Relaxed structures from a DFT study of SiI2N(C(CH3)(NCH(CH3)2))(CH(CH3)2) adsorbed on Si-terminated NiSi2(111)

They can include metastable forms and reference structures, such as a clean host or a free molecule. Learned potentials proposed many of the starting structures, and made any amorphous part.

A slab (C8H17I2N2Ni48Si97), relaxed in rev-vdW-DF2 with the first 72 atoms held:
174
Lattice="13.3188 0 0 -6.6594 11.5344 0 0 0 30" pbc="T T F"
Si 2.22 0 6
Si 8.879 0 6
Si -1.11 1.922 6
Si 5.549 1.922 6
Si 2.22 3.845 6
Si 8.879 3.845 6
Si -1.11 5.767 6
Si 5.55 5.767 6
Si -4.44 7.69 6
Si 2.22 7.69 6
Si -1.11 9.612 6
Si 5.55 9.612 6
Ni 4.44 0 6.785
Ni 11.099 0 6.785
Ni 1.11 1.922 6.785
Ni 7.769 1.922 6.785
Ni -2.22 3.845 6.785
Ni 4.44 3.845 6.785
Ni 1.11 5.767 6.785
Ni 7.769 5.767 6.785
Ni -2.22 7.69 6.785
Ni 4.44 7.69 6.785
Ni -5.549 9.612 6.785
Ni 1.11 9.612 6.785
Si 0 0 7.57
Si 6.659 0 7.57
Si 3.33 1.922 7.57
Si 9.989 1.922 7.57
Si 0 3.845 7.57
Si 6.659 3.845 7.57
Si -3.33 5.767 7.57
Si 3.33 5.767 7.57
Si 0 7.69 7.57
Si 6.659 7.69 7.57
Si -3.33 9.612 7.57
Si 3.33 9.612 7.57
Si 4.44 0 9.139
Si 11.099 0 9.139
Si 1.11 1.922 9.139
Si 7.769 1.922 9.139
Si -2.22 3.845 9.139
Si 4.44 3.845 9.139
Si 1.11 5.767 9.139
Si 7.769 5.767 9.139
Si -2.22 7.69 9.139
Si 4.44 7.69 9.139
Si -5.549 9.612 9.139
Si 1.11 9.612 9.139
Ni 0 0 9.924
Ni 6.659 0 9.924
Ni 3.33 1.922 9.924
Ni 9.989 1.922 9.924
Ni 0 3.845 9.924
Ni 6.659 3.845 9.924
Ni -3.33 5.767 9.924
Ni 3.33 5.767 9.924
Ni 0 7.69 9.924
Ni 6.659 7.69 9.924
Ni -3.33 9.612 9.924
Ni 3.33 9.612 9.924
Si 2.22 0 10.709
Si 8.879 0 10.709
Si -1.11 1.922 10.709
Si 5.549 1.922 10.709
Si 2.22 3.845 10.709
Si 8.879 3.845 10.709
Si -1.11 5.767 10.709
Si 5.55 5.767 10.709
Si -4.44 7.69 10.709
Si 2.22 7.69 10.709
Si -1.11 9.612 10.709
Si 5.55 9.612 10.709
Si 0.007 0.01 12.279
Si 6.664 0.011 12.277
Si 3.337 1.935 12.278
Si 9.994 1.934 12.281
Si 0.008 3.857 12.28
Si 6.669 3.855 12.281
Si -3.32 5.781 12.279
Si 3.335 5.772 12.275
Si 0.006 7.704 12.276
Si 6.668 7.692 12.27
Si -3.327 9.628 12.276
Si 3.332 9.613 12.28
Ni 2.223 0.015 13.078
Ni 8.882 0.006 13.062
Ni -1.105 1.932 13.059
Ni 5.559 1.931 13.072
Ni 2.228 3.855 13.067
Ni 8.89 3.858 13.067
Ni -1.098 5.787 13.053
Ni 5.553 5.773 13.069
Ni -4.435 7.704 13.065
Ni 2.222 7.683 13.074
Ni -1.115 9.624 13.066
Ni 5.558 9.607 13.052
Si 11.106 0 13.819
Si -2.203 3.862 13.845
Si 1.109 9.612 13.843
Si 4.443 0.011 13.862
Si 1.111 1.94 13.877
Si 7.78 1.931 13.856
Si 4.44 3.847 13.863
Si 1.107 5.759 13.881
Si 7.774 5.774 13.855
Si -2.215 7.691 13.856
Si 4.441 7.689 13.854
Si -5.546 9.616 13.852
Si -1.105 1.94 15.448
Si -1.107 5.78 15.448
Si 5.558 5.768 15.45
Si -4.434 7.698 15.445
Si -1.113 9.634 15.444
Si 5.552 9.6 15.421
Si 2.222 0.023 15.457
Si 5.572 1.929 15.455
Si 2.228 3.844 15.464
Si 8.888 3.875 15.456
Si 2.214 7.667 15.453
Si 2.213 11.521 15.453
Ni -2.198 3.873 16.136
Ni 1.108 9.604 16.146
Ni 4.45 11.529 16.108
Ni 4.443 0.02 16.175
Ni 1.095 1.946 16.202
Ni 7.797 1.932 16.159
Ni 4.457 3.845 16.171
Ni 1.09 5.728 16.202
Ni 7.773 5.784 16.167
Ni -2.221 7.703 16.164
Ni 4.439 7.69 16.165
Ni -5.547 9.62 16.16
Si 13.297 -0.001 16.84
Si 6.681 0.013 16.928
Si 3.325 1.94 16.91
Si 10.032 1.942 16.854
Si 6.685 3.843 16.921
Si -3.314 5.764 16.923
Si 3.337 5.762 16.895
Si -0.003 7.709 16.862
Si 6.663 7.696 16.895
Si -3.327 9.623 16.899
Si 3.337 9.626 16.894
Si -0.062 3.795 17.111
H 0.742 5.723 18.553
H 1.307 0.824 19.043
Si 10.525 1.92 19.134
N -0.094 3.959 19.131
C 0.499 5.274 19.533
H -1.422 6.29 19.556
H 5.7 11.36 19.613
N -1.081 1.88 19.664
H 2.473 4.386 19.764
C -0.449 3.072 20.029
C 1.008 0.534 20.06
H 2.38 6.12 20.117
I 2.608 11.471 20.066
C 1.851 5.162 20.237
C -0.502 6.244 20.159
H -0.051 7.249 20.153
H -5.313 11.036 20.233
C 12.811 0.602 20.252
I 9.483 3.915 20.268
H 1.546 1.178 20.773
H -0.785 6.01 21.194
H 1.785 4.952 21.313
C -0.223 3.277 21.504
C 12.447 0.274 21.71
H 0.692 2.762 21.832
H -0.122 4.33 21.765
H 5.854 10.718 21.843
H 11.423 0.571 21.968
H -1.071 2.858 22.055
H -0.176 0.735 22.423

A slab (C8H17I2N2Ni48Si97), relaxed in rev-vdW-DF2 with the first 72 atoms held:
174
Lattice="13.3188 0 0 -6.6594 11.5344 0 0 0 30" pbc="T T F"
Si 2.22 0 6
Si 8.879 0 6
Si -1.11 1.922 6
Si 5.549 1.922 6
Si 2.22 3.845 6
Si 8.879 3.845 6
Si -1.11 5.767 6
Si 5.55 5.767 6
Si -4.44 7.69 6
Si 2.22 7.69 6
Si -1.11 9.612 6
Si 5.55 9.612 6
Ni 4.44 0 6.785
Ni 11.099 0 6.785
Ni 1.11 1.922 6.785
Ni 7.769 1.922 6.785
Ni -2.22 3.845 6.785
Ni 4.44 3.845 6.785
Ni 1.11 5.767 6.785
Ni 7.769 5.767 6.785
Ni -2.22 7.69 6.785
Ni 4.44 7.69 6.785
Ni -5.549 9.612 6.785
Ni 1.11 9.612 6.785
Si 0 0 7.57
Si 6.659 0 7.57
Si 3.33 1.922 7.57
Si 9.989 1.922 7.57
Si 0 3.845 7.57
Si 6.659 3.845 7.57
Si -3.33 5.767 7.57
Si 3.33 5.767 7.57
Si 0 7.69 7.57
Si 6.659 7.69 7.57
Si -3.33 9.612 7.57
Si 3.33 9.612 7.57
Si 4.44 0 9.139
Si 11.099 0 9.139
Si 1.11 1.922 9.139
Si 7.769 1.922 9.139
Si -2.22 3.845 9.139
Si 4.44 3.845 9.139
Si 1.11 5.767 9.139
Si 7.769 5.767 9.139
Si -2.22 7.69 9.139
Si 4.44 7.69 9.139
Si -5.549 9.612 9.139
Si 1.11 9.612 9.139
Ni 0 0 9.924
Ni 6.659 0 9.924
Ni 3.33 1.922 9.924
Ni 9.989 1.922 9.924
Ni 0 3.845 9.924
Ni 6.659 3.845 9.924
Ni -3.33 5.767 9.924
Ni 3.33 5.767 9.924
Ni 0 7.69 9.924
Ni 6.659 7.69 9.924
Ni -3.33 9.612 9.924
Ni 3.33 9.612 9.924
Si 2.22 0 10.709
Si 8.879 0 10.709
Si -1.11 1.922 10.709
Si 5.549 1.922 10.709
Si 2.22 3.845 10.709
Si 8.879 3.845 10.709
Si -1.11 5.767 10.709
Si 5.55 5.767 10.709
Si -4.44 7.69 10.709
Si 2.22 7.69 10.709
Si -1.11 9.612 10.709
Si 5.55 9.612 10.709
Si 0.01 0.01 12.274
Si 6.666 0.011 12.281
Si 3.338 1.934 12.28
Si 9.996 1.937 12.274
Si 6.662 3.85 12.277
Si 0.003 3.855 12.274
Si 3.332 5.784 12.279
Si 9.986 5.768 12.283
Si 0.001 7.699 12.281
Si 6.662 7.697 12.27
Si -3.322 9.621 12.281
Si 3.337 9.627 12.278
Ni 8.89 0.021 13.049
Ni 2.228 0.009 13.07
Ni -1.101 1.928 13.064
Ni 5.556 1.93 13.072
Ni 8.871 3.839 13.086
Ni 2.221 3.859 13.064
Ni -1.112 5.767 13.061
Ni 5.554 5.774 13.062
Ni -4.444 7.695 13.06
Ni 2.219 7.709 13.066
Ni -1.104 9.62 13.067
Ni 5.561 9.622 13.065
Si 11.098 0.007 13.846
Si 1.113 1.93 13.848
Si 1.105 5.781 13.848
Si -2.219 7.695 13.835
Si 4.441 7.694 13.844
Si 4.45 0.005 13.875
Si 7.763 1.912 13.9
Si 4.442 3.846 13.852
Si 11.096 3.842 13.856
Si 7.769 5.77 13.855
Si -5.543 9.616 13.856
Si 1.113 9.64 13.857
Si 2.232 0.003 15.446
Si 8.894 0.019 15.437
Si -1.103 1.935 15.442
Si 2.208 3.874 15.438
Si 5.551 5.771 15.438
Si -4.44 7.689 15.439
Si 2.223 7.71 15.45
Si 5.565 9.618 15.438
Si 5.556 1.919 15.466
Si 8.863 3.825 15.47
Si -1.125 5.753 15.451
Si -1.101 9.624 15.472
Ni 11.115 0.009 16.148
Ni 1.098 5.795 16.149
Ni -2.224 7.693 16.125
Ni 4.462 -0.001 16.195
Ni 1.113 1.937 16.154
Ni 7.747 1.886 16.235
Ni 11.084 3.834 16.169
Ni 4.434 3.855 16.158
Ni 7.772 5.768 16.164
Ni 4.45 7.691 16.153
Ni -5.539 9.617 16.172
Ni 1.123 9.661 16.155
Si 3.319 1.934 16.843
Si 3.339 9.613 16.845
Si 0.006 0.011 16.894
Si 9.984 1.915 16.906
Si -0.004 3.867 16.914
Si 6.654 3.855 16.896
Si -3.32 5.782 16.908
Si 3.317 5.779 16.902
Si -0.01 7.738 16.896
Si 6.663 7.695 16.893
Si -3.315 9.612 16.903
Si -0.003 11.482 17.142
H 5.463 1.765 18.418
H 2.858 11.281 18.95
N 6.395 0.073 19.105
Si 0.014 8.225 19.229
H 3.719 0.32 19.449
C 5.644 1.336 19.419
H 2.77 8.805 19.598
H 7.496 2.435 19.752
N 0.904 9.672 19.762
H 3.682 2.031 19.937
C 4.255 1.094 20.015
H 6.009 3.366 20.006
H 4.153 10.739 20.032
C 3.067 10.899 19.959
C 0.224 10.852 20.064
C 6.477 2.383 20.164
I -2.285 8.536 20.238
C 2.331 9.589 20.242
I 0.957 6.171 20.348
H 9.46 0.148 20.686
H 4.265 0.802 21.074
H 6.535 2.213 21.246
C 0.119 11.192 21.528
C 2.542 9.171 21.705
H 5.891 0.249 21.759
H 3.57 8.794 21.814
H 7.658 0.232 21.858
H 1.861 8.368 22.012
H 0.08 10.261 22.103
H 2.428 10.02 22.393

A slab (C8H17I2N2Ni48Si97), relaxed in rev-vdW-DF2 with the first 72 atoms held:
174
Lattice="13.3188 0 0 -6.6594 11.5344 0 0 0 30" pbc="T T F"
Si 2.22 0 6
Si 8.879 0 6
Si -1.11 1.922 6
Si 5.549 1.922 6
Si 2.22 3.845 6
Si 8.879 3.845 6
Si -1.11 5.767 6
Si 5.55 5.767 6
Si -4.44 7.69 6
Si 2.22 7.69 6
Si -1.11 9.612 6
Si 5.55 9.612 6
Ni 4.44 0 6.785
Ni 11.099 0 6.785
Ni 1.11 1.922 6.785
Ni 7.769 1.922 6.785
Ni -2.22 3.845 6.785
Ni 4.44 3.845 6.785
Ni 1.11 5.767 6.785
Ni 7.769 5.767 6.785
Ni -2.22 7.69 6.785
Ni 4.44 7.69 6.785
Ni -5.549 9.612 6.785
Ni 1.11 9.612 6.785
Si 0 0 7.57
Si 6.659 0 7.57
Si 3.33 1.922 7.57
Si 9.989 1.922 7.57
Si 0 3.845 7.57
Si 6.659 3.845 7.57
Si -3.33 5.767 7.57
Si 3.33 5.767 7.57
Si 0 7.69 7.57
Si 6.659 7.69 7.57
Si -3.33 9.612 7.57
Si 3.33 9.612 7.57
Si 4.44 0 9.139
Si 11.099 0 9.139
Si 1.11 1.922 9.139
Si 7.769 1.922 9.139
Si -2.22 3.845 9.139
Si 4.44 3.845 9.139
Si 1.11 5.767 9.139
Si 7.769 5.767 9.139
Si -2.22 7.69 9.139
Si 4.44 7.69 9.139
Si -5.549 9.612 9.139
Si 1.11 9.612 9.139
Ni 0 0 9.924
Ni 6.659 0 9.924
Ni 3.33 1.922 9.924
Ni 9.989 1.922 9.924
Ni 0 3.845 9.924
Ni 6.659 3.845 9.924
Ni -3.33 5.767 9.924
Ni 3.33 5.767 9.924
Ni 0 7.69 9.924
Ni 6.659 7.69 9.924
Ni -3.33 9.612 9.924
Ni 3.33 9.612 9.924
Si 2.22 0 10.709
Si 8.879 0 10.709
Si -1.11 1.922 10.709
Si 5.549 1.922 10.709
Si 2.22 3.845 10.709
Si 8.879 3.845 10.709
Si -1.11 5.767 10.709
Si 5.55 5.767 10.709
Si -4.44 7.69 10.709
Si 2.22 7.69 10.709
Si -1.11 9.612 10.709
Si 5.55 9.612 10.709
Si 0.016 0.02 12.271
Si 6.663 0.008 12.277
Si 3.325 1.918 12.291
Si 9.999 1.932 12.281
Si 6.667 3.849 12.284
Si 0.006 3.86 12.274
Si -3.31 5.782 12.291
Si 3.324 5.771 12.284
Si -0.006 7.706 12.269
Si 6.677 7.71 12.283
Si -3.324 9.632 12.274
Si 3.335 9.627 12.281
Ni -4.421 7.716 13.046
Ni 2.198 7.698 13.037
Ni 5.573 9.645 13.047
Ni 8.883 0.008 13.062
Ni -1.096 1.935 13.055
Ni 5.55 1.922 13.059
Ni 2.211 3.845 13.058
Ni 8.889 3.85 13.062
Ni -1.079 5.785 13.083
Ni 5.557 5.774 13.053
Ni -1.112 9.625 13.069
Ni -4.449 11.525 13.103
Si 4.433 7.712 13.74
Si 4.431 3.847 13.834
Si -2.206 3.855 13.84
Si 7.786 5.787 13.817
Si 4.434 0.002 13.871
Si 11.108 0.017 13.856
Si 1.114 1.927 13.878
Si 7.768 1.929 13.855
Si 1.138 5.769 13.913
Si -2.217 7.696 13.875
Si 1.102 9.616 13.852
Si 7.765 9.596 13.926
Si 8.869 0.021 15.44
Si -1.089 1.942 15.436
Si 5.551 5.79 15.436
Si -4.417 7.695 15.448
Si 2.202 7.707 15.437
Si 5.531 1.907 15.454
Si 2.226 3.829 15.467
Si 8.892 3.86 15.46
Si -1.044 5.779 15.473
Si -1.12 9.627 15.453
Si 5.566 9.644 15.454
Si -4.466 11.494 15.498
Ni 4.412 7.763 15.965
Ni -2.184 3.866 16.133
Ni 4.442 3.855 16.111
Ni 7.784 5.791 16.093
Ni 11.101 0.045 16.16
Ni 1.11 1.898 16.189
Ni 7.756 1.943 16.157
Ni 1.208 5.772 16.248
Ni -2.184 7.691 16.185
Ni 1.083 9.639 16.158
Ni -2.247 11.523 16.186
Ni 7.735 9.534 16.274
Si 3.319 9.629 16.833
Si 6.65 0.032 16.916
Si 3.354 1.96 16.927
Si 9.98 1.954 16.884
Si 0.02 3.855 16.917
Si 6.645 3.897 16.904
Si 9.969 5.774 16.896
Si 0.032 7.693 16.913
Si -3.34 9.591 16.93
Si 6.647 11.516 16.927
Si 3.564 5.878 17.055
Si 6.486 7.51 17.065
N 4.297 6.21 18.648
C 5.587 6.941 18.869
H 4.66 8.876 18.861
H 1.868 4.752 19.069
Si 6.828 4.453 19.192
H 1.696 7.16 19.253
C 5.35 8.314 19.51
H 3.335 3.859 19.556
H 8.377 8.071 19.614
H 6.278 8.899 19.587
I 9.268 3.81 19.676
N 6.499 6.092 19.697
C 2.682 4.701 19.81
C 3.447 6.027 19.865
C 2.425 7.157 20.079
H 2.869 8.156 20.137
H 9.274 6.658 20.207
I 5.717 2.627 20.545
C 8.509 7.397 20.476
H 4.887 8.258 20.505
H 4.147 5.986 20.72
H 2.221 4.498 20.789
C 7.184 6.732 20.866
H 1.867 6.976 21.012
H 6.513 7.529 21.2
H -4.428 7.996 21.317
H 7.999 4.973 21.93
C 7.308 5.811 22.082
H 6.327 5.403 22.366
H 7.691 6.403 22.926

A slab (C8H17I2N2Ni48Si97), relaxed in rev-vdW-DF2 with the first 72 atoms held:
174
Lattice="13.3188 0 0 -6.6594 11.5344 0 0 0 30" pbc="T T F"
Si 2.22 0 6
Si 8.879 0 6
Si -1.11 1.922 6
Si 5.549 1.922 6
Si 2.22 3.845 6
Si 8.879 3.845 6
Si -1.11 5.767 6
Si 5.55 5.767 6
Si -4.44 7.69 6
Si 2.22 7.69 6
Si -1.11 9.612 6
Si 5.55 9.612 6
Ni 4.44 0 6.785
Ni 11.099 0 6.785
Ni 1.11 1.922 6.785
Ni 7.769 1.922 6.785
Ni -2.22 3.845 6.785
Ni 4.44 3.845 6.785
Ni 1.11 5.767 6.785
Ni 7.769 5.767 6.785
Ni -2.22 7.69 6.785
Ni 4.44 7.69 6.785
Ni -5.549 9.612 6.785
Ni 1.11 9.612 6.785
Si 0 0 7.57
Si 6.659 0 7.57
Si 3.33 1.922 7.57
Si 9.989 1.922 7.57
Si 0 3.845 7.57
Si 6.659 3.845 7.57
Si -3.33 5.767 7.57
Si 3.33 5.767 7.57
Si 0 7.69 7.57
Si 6.659 7.69 7.57
Si -3.33 9.612 7.57
Si 3.33 9.612 7.57
Si 4.44 0 9.139
Si 11.099 0 9.139
Si 1.11 1.922 9.139
Si 7.769 1.922 9.139
Si -2.22 3.845 9.139
Si 4.44 3.845 9.139
Si 1.11 5.767 9.139
Si 7.769 5.767 9.139
Si -2.22 7.69 9.139
Si 4.44 7.69 9.139
Si -5.549 9.612 9.139
Si 1.11 9.612 9.139
Ni 0 0 9.924
Ni 6.659 0 9.924
Ni 3.33 1.922 9.924
Ni 9.989 1.922 9.924
Ni 0 3.845 9.924
Ni 6.659 3.845 9.924
Ni -3.33 5.767 9.924
Ni 3.33 5.767 9.924
Ni 0 7.69 9.924
Ni 6.659 7.69 9.924
Ni -3.33 9.612 9.924
Ni 3.33 9.612 9.924
Si 2.22 0 10.709
Si 8.879 0 10.709
Si -1.11 1.922 10.709
Si 5.549 1.922 10.709
Si 2.22 3.845 10.709
Si 8.879 3.845 10.709
Si -1.11 5.767 10.709
Si 5.55 5.767 10.709
Si -4.44 7.69 10.709
Si 2.22 7.69 10.709
Si -1.11 9.612 10.709
Si 5.55 9.612 10.709
Si 0 0.001 12.28
Si 6.662 0.013 12.282
Si 3.335 1.932 12.281
Si 9.989 1.93 12.271
Si 0.006 3.855 12.28
Si 6.667 3.858 12.278
Si -3.317 5.778 12.274
Si 3.336 5.781 12.28
Si 0.009 7.704 12.278
Si 6.667 7.702 12.277
Si -3.324 9.619 12.277
Si 3.331 9.62 12.276
Ni 2.223 0.003 13.06
Ni 8.881 0.007 13.069
Ni 5.552 1.938 13.069
Ni 12.204 1.926 13.056
Ni 2.224 3.855 13.058
Ni 8.89 3.856 13.06
Ni -1.098 5.781 13.073
Ni 5.559 5.784 13.051
Ni -4.428 7.69 13.068
Ni 2.226 7.703 13.07
Ni -1.108 9.623 13.072
Ni 5.543 9.612 13.078
Si 1.109 1.928 13.825
Si -2.215 3.851 13.847
Si 7.769 9.609 13.846
Si 4.44 0.01 13.855
Si 11.096 0.001 13.854
Si 7.771 1.931 13.852
Si 4.443 3.866 13.852
Si 1.125 5.778 13.876
Si 7.767 5.769 13.857
Si -2.214 7.698 13.862
Si 4.436 7.681 13.884
Si 1.111 9.614 13.864
Si 8.875 0.009 15.45
Si 12.203 1.913 15.429
Si 2.232 3.857 15.449
Si 8.889 3.853 15.438
Si -1.093 5.789 15.448
Si 5.552 5.771 15.444
Si -4.422 7.694 15.447
Si -4.449 11.517 15.448
Si 5.563 1.94 15.46
Si 2.219 7.702 15.469
Si -1.115 9.63 15.456
Si 5.532 9.598 15.459
Ni 1.106 1.925 16.115
Ni 4.44 3.872 16.145
Ni 4.434 0.02 16.157
Ni 11.098 0.001 16.166
Ni 7.779 1.937 16.161
Ni -2.208 3.854 16.151
Ni 1.138 5.777 16.201
Ni 7.777 5.767 16.166
Ni -2.209 7.7 16.177
Ni 4.419 7.65 16.206
Ni 1.1 9.628 16.173
Ni 7.763 9.602 16.153
Si 0.023 3.849 16.816
Si 0.011 0.008 16.902
Si 6.645 0.021 16.922
Si 3.321 1.944 16.875
Si 9.991 1.935 16.894
Si 6.645 3.855 16.907
Si -3.323 5.771 16.899
Si 0.014 7.695 16.918
Si 6.669 7.69 16.862
Si -3.331 9.634 16.929
Si 3.319 9.621 16.903
Si 3.313 5.693 17.113
H 4.314 7.52 18.599
H -0.689 2.949 19.099
N 3.434 5.767 19.139
Si 3.22 2.365 19.175
H -0.124 5.242 19.326
H 6.121 6.042 19.433
H 0.476 1.678 19.504
N 2.205 3.797 19.601
C 4.17 7 19.564
C -0.029 2.568 19.893
C 2.939 4.931 20.013
H 6.131 7.709 20.046
H 2.309 8.046 19.99
I 5.574 2.779 20.055
C 5.586 6.752 20.08
H 3.788 8.959 20.34
C 0.911 3.665 20.399
C 0.133 4.986 20.366
C 3.327 7.961 20.401
I 2.657 0.321 20.555
H -0.667 2.245 20.73
H 0.663 5.842 20.801
H -0.806 4.857 20.925
H 5.639 6.379 21.112
H 1.187 3.418 21.441
C 3.126 5.092 21.504
H 3.263 7.69 21.463
H 4.049 5.622 21.738
H 3.171 4.096 21.964
H 2.294 5.641 21.966
